Relaxed point defects in GeAl2Te2 (P21/m)

Each is one defect in a periodic cell, named by the atoms that it adds and removes. Nearby atoms may have rearranged, and its site needn't be the most stable one. Unless it was free, the lattice is the bulk crystal's, which may come from another functional.

One Te vacancy (Al24Ge12Te23), relaxed in r2SCAN+rVV10:
59
Lattice="-6.8834 0 -10.7101 0.296 0 -21.4939 -13.9147 -12.1485 -10.6732" pbc="T T T"
Al -18.845 -11.136 -40.419
Te -14.261 -7.374 -35.847
Al -15.196 -9.7 -34.51
Al -19.062 -11.136 -34.42
Ge -7.345 -0.991 -32.261
Ge -14.376 -9.133 -32.224
Ge -12.893 -7.107 -32.121
Al -8.218 -5.056 -30
Al -15.224 -9.138 -29.927
Al -19.027 -11.136 -29.848
Al -12.004 -7.087 -29.829
Te -9.523 -7.077 -28.873
Te -9.521 -3.026 -28.896
Te -16.569 -11.136 -28.816
Te -13.021 -9.091 -28.38
Te -5.99 -1.033 -28.417
Te -14.411 -11.136 -25.19
Te -14.373 -7.007 -25.168
Te -7.342 -3.116 -25.205
Te -10.804 -9.149 -24.751
Te -10.857 -5.048 -24.776
Te -3.773 -0.975 -24.787
Al -15.375 -9.072 -23.787
Al -8.367 -5.211 -23.828
Al -12.122 -7.103 -23.675
Al -5.091 -3.021 -23.712
Al -18.752 -11.136 -23.233
Ge -14.529 -9.109 -21.479
Ge -7.491 -5.079 -21.531
Ge -7.498 -1.015 -21.516
Ge -13.041 -11.136 -21.426
Ge -13.04 -7.078 -21.409
Ge -6.008 -3.045 -21.446
Al -8.366 -5.068 -19.253
Al -1.31 -0.985 -19.254
Al -15.402 -9.105 -19.198
Al -5.117 -3.032 -19.153
Al -12.148 -7.091 -19.116
Te -9.669 -7.098 -18.149
Te -9.671 -3.047 -18.126
Te -16.653 -11.136 -18.021
Te -13.165 -9.125 -17.71
Te -6.146 -5.046 -17.734
Te -6.133 -0.999 -17.747
Te -7.525 -2.75 -14.39
Te -11.012 -9.152 -13.998
Te -11.005 -5.076 -14.029
Te -3.981 -0.972 -14.035
Al -8.515 -4.913 -13.081
Al -1.461 -1.052 -13.113
Al -12.328 -7.108 -12.906
Al -5.296 -3.016 -12.942
Ge -7.639 -5.045 -10.784
Ge -6.157 -3.017 -10.664
Ge -13.18 -11.136 -10.499
Al -1.487 -1.019 -8.525
Al -5.269 -3.037 -8.372
Te -6.294 -5.078 -6.987
Al -1.578 -0.424 -2.343
